Relaxed surfaces of AlPt9 (P-1)

Miller indices refer to the conventional cell with roughly a = 4.8 Å, b = 5.5 Å, c = 6.2 Å, alpha = 77.1°, beta = 75.0°, gamma = 73.2°. A slab's termination, or an adsorbate's site, needn't be the most stable one. Unless it was free, the lattice is the bulk crystal's, which may come from another functional.

A (122) slab (5 Al and 45 Pt atoms), relaxed in r2SCAN:
50
Lattice="7.3103 0 0 3.0645 9.1193 0 0 0 23.3315" pbc="T T F"
Pt 1.569 0.301 7.145
Pt 6.196 1.157 7.083
Pt 3.638 2.123 7.096
Pt 1.02 3.008 7.14
Pt 5.672 3.926 7.119
Pt 3.067 4.842 7.136
Pt 5.19 6.696 7.124
Pt 7.762 5.759 7.163
Pt 9.856 7.584 7.151
Al 7.263 8.458 7.252
Al 4.169 3.628 9.267
Pt 4.725 0.863 9.372
Pt 2.173 1.864 9.414
Pt 6.767 2.716 9.402
Pt 6.175 5.372 9.409
Pt 8.319 7.264 9.417
Pt 5.693 8.16 9.393
Pt 3.102 9.118 9.446
Pt 1.596 4.557 9.48
Pt 3.625 6.374 9.479
Pt 3.139 0.514 11.601
Pt 5.234 2.415 11.612
Pt 6.751 6.946 11.637
Pt 0.582 1.552 11.674
Pt 2.64 3.323 11.666
Pt 7.357 4.232 11.72
Pt 4.699 5.095 11.658
Pt 2.142 6.132 11.731
Al 4.172 7.883 11.666
Pt 8.904 8.82 11.694
Pt 1.655 0.273 13.852
Pt 6.415 1.275 13.922
Pt 3.685 2.089 13.851
Pt 5.823 3.93 13.93
Pt 3.107 4.783 13.918
Pt 5.243 6.648 13.885
Pt 2.652 7.606 13.939
Pt 7.336 8.502 13.915
Pt 7.866 5.783 13.96
Al 1.111 3.019 14.065
Al 8.392 7.308 16.08
Pt 4.829 0.888 16.169
Pt 2.213 1.804 16.195
Pt 6.918 2.72 16.212
Pt 4.26 3.638 16.192
Pt 1.643 4.524 16.235
Pt 6.395 5.489 16.248
Pt 3.711 6.346 16.187
Pt 5.8 8.182 16.181
Pt 3.155 9.07 16.208

A (201) slab (5 Al and 45 Pt atoms), relaxed in r2SCAN:
50
Lattice="5.5271 0 0 1.4566 12.0579 0 0 0 23.4319" pbc="T T F"
Pt 4.118 0.76 7.128
Pt 1.356 0.761 7.153
Pt 5.491 3.166 7.156
Pt 2.734 3.251 7.192
Pt 4.174 5.571 7.203
Pt 2.829 8.004 7.168
Pt 5.589 7.966 7.207
Pt 1.449 10.421 7.193
Pt 4.18 10.45 7.212
Al 1.426 5.592 7.317
Al 2.831 11.228 9.334
Pt 2.747 1.528 9.424
Pt 5.526 1.549 9.434
Pt 5.595 6.381 9.444
Pt 1.391 3.971 9.471
Pt 4.129 4.009 9.538
Pt 2.8 6.416 9.476
Pt 1.466 8.846 9.467
Pt 4.204 8.846 9.509
Pt 5.594 11.201 9.476
Pt 1.523 11.979 11.619
Pt 1.435 2.37 11.695
Pt 4.177 2.358 11.711
Al 2.819 4.773 11.716
Pt 5.583 4.773 11.716
Pt 1.461 7.188 11.721
Pt 4.203 7.175 11.737
Pt 2.852 9.618 11.732
Pt 4.243 11.986 11.7
Pt 5.571 9.624 11.813
Pt 1.434 0.7 13.922
Pt 1.509 5.537 13.894
Pt 4.172 0.699 13.965
Pt 2.838 3.13 13.955
Pt 5.571 3.165 13.988
Pt 4.247 5.575 13.961
Pt 2.891 8.018 14.008
Pt 5.639 7.997 13.998
Pt 1.501 10.403 13.955
Al 4.264 10.375 14.098
Al 4.212 3.954 16.114
Pt 5.576 1.58 16.225
Pt 1.464 3.975 16.229
Pt 2.904 6.295 16.24
Pt 2.915 11.153 16.22
Pt 5.645 11.182 16.238
Pt 2.809 1.541 16.264
Pt 5.675 6.38 16.276
Pt 1.52 8.786 16.303
Pt 4.282 8.785 16.279

A (02-1) slab (5 Al and 45 Pt atoms), relaxed in r2SCAN:
50
Lattice="4.8171 0 0 0.0752 13.9341 0 0 0 23.3345" pbc="T T F"
Pt 2.455 1.361 7.157
Pt 0.033 2.736 7.162
Pt 2.452 4.153 7.192
Pt 4.832 5.556 7.172
Pt 2.467 6.919 7.17
Pt 0.061 8.315 7.151
Pt 2.469 9.746 7.2
Pt 0.065 11.128 7.157
Pt 2.476 12.504 7.161
Al 0.113 13.925 7.257
Al 3.261 5.565 9.303
Pt 0.832 1.377 9.428
Pt 0.791 4.18 9.447
Pt 0.903 6.943 9.433
Pt 3.289 8.333 9.433
Pt 0.877 12.534 9.423
Pt 3.347 13.922 9.365
Pt 3.209 2.795 9.461
Pt 0.844 9.772 9.503
Pt 3.225 11.147 9.508
Pt 1.746 5.566 11.579
Pt 4.105 6.939 11.62
Pt 4.11 12.555 11.647
Pt 3.985 1.438 11.715
Pt 4.045 4.188 11.667
Pt 1.666 8.381 11.684
Pt 4.056 9.756 11.688
Al 1.674 11.155 11.667
Pt 1.683 13.93 11.651
Pt 1.528 2.81 11.755
Pt 0.124 11.164 13.826
Pt 2.505 12.539 13.831
Pt 4.802 0.043 13.902
Pt 2.371 1.433 13.902
Pt 2.483 4.197 13.888
Pt 0.065 5.581 13.874
Pt 2.442 7 13.906
Pt 2.472 9.777 13.911
Al 4.83 2.811 14.031
Pt 4.819 8.389 13.97
Pt 0.822 4.224 16.142
Al 3.235 8.386 16.077
Pt 0.88 12.565 16.134
Pt 3.212 0.062 16.183
Pt 0.806 1.458 16.165
Pt 3.259 2.821 16.162
Pt 3.241 5.641 16.172
Pt 0.818 7.016 16.178
Pt 0.873 9.807 16.174
Pt 3.284 11.182 16.177

A (10-1) slab (8 Al and 72 Pt atoms), relaxed in r2SCAN:
80
Lattice="5.5271 0 0 0.111 16.6186 0 0 0 27.3802" pbc="T T F"
Pt 2.787 0.112 7.228
Al 0.015 0.168 7.413
Pt 1.408 2.347 7.764
Pt 4.188 2.328 7.761
Pt 1.469 10.732 8.005
Pt 4.218 10.771 8.219
Pt 0.056 4.527 8.418
Pt 2.793 4.555 8.421
Pt 0.1 12.989 8.363
Pt 2.837 13 8.366
Pt 4.263 15.197 8.926
Pt 1.435 6.755 9.04
Pt 1.463 15.253 8.961
Pt 4.193 6.768 9.062
Pt 0.082 8.999 9.564
Pt 2.806 9.018 9.643
Pt 5.509 0.935 9.826
Pt 2.728 0.973 9.796
Al 1.401 3.246 10.33
Pt 4.168 3.232 10.46
Pt 1.42 11.536 10.481
Al 4.208 11.601 10.52
Pt 2.86 13.811 11.01
Pt 0.056 5.469 11.083
Pt 2.79 5.491 11.119
Pt 5.589 13.842 11.051
Pt 4.195 7.816 11.718
Pt 1.45 16.119 11.741
Pt 4.237 16.103 11.733
Pt 1.439 7.795 11.76
Pt 2.832 10.13 12.291
Pt 5.563 10.143 12.32
Pt 2.741 1.854 12.351
Pt 5.526 1.85 12.411
Pt 1.399 4.158 13.036
Pt 1.418 12.476 13.028
Pt 4.146 4.216 13.061
Pt 4.207 12.443 13.062
Al 2.802 6.487 13.72
Pt 5.565 6.481 13.721
Al 5.592 14.746 13.66
Pt 2.83 14.751 13.659
Pt 4.137 0.398 14.319
Pt 1.357 0.456 14.344
Pt 4.188 8.789 14.318
Pt 1.45 8.756 14.353
Pt 2.757 2.764 14.969
Pt 5.542 2.76 15.029
Pt 2.831 11.089 15.06
Pt 5.562 11.102 15.089
Pt 1.417 5.114 15.639
Pt 4.157 5.129 15.648
Pt 1.428 13.438 15.621
Pt 4.199 13.416 15.662
Pt 2.805 7.39 16.329
Pt 5.604 15.741 16.261
Pt 2.812 15.763 16.297
Pt 5.535 7.421 16.37
Pt 4.116 1.382 16.921
Al 4.186 9.631 16.86
Pt 1.447 9.696 16.899
Al 1.355 1.368 17.05
Pt 0.028 3.641 17.585
Pt 2.775 3.679 17.555
Pt 5.588 12.214 17.737
Pt 2.785 12.233 17.816
Pt 1.432 14.477 18.34
Pt 4.201 14.465 18.318
Pt 1.404 5.979 18.42
Pt 4.131 6.035 18.454
Pt 2.701 0.087 18.962
Pt 5.49 0.059 18.959
Pt 2.768 8.243 19.017
Pt 5.558 8.232 19.014
Pt 4.176 10.461 19.161
Pt 1.398 10.5 19.375
Pt 1.349 2.267 19.616
Pt 4.096 2.285 19.619
Al 2.741 4.445 19.967
Pt 5.497 4.502 20.152
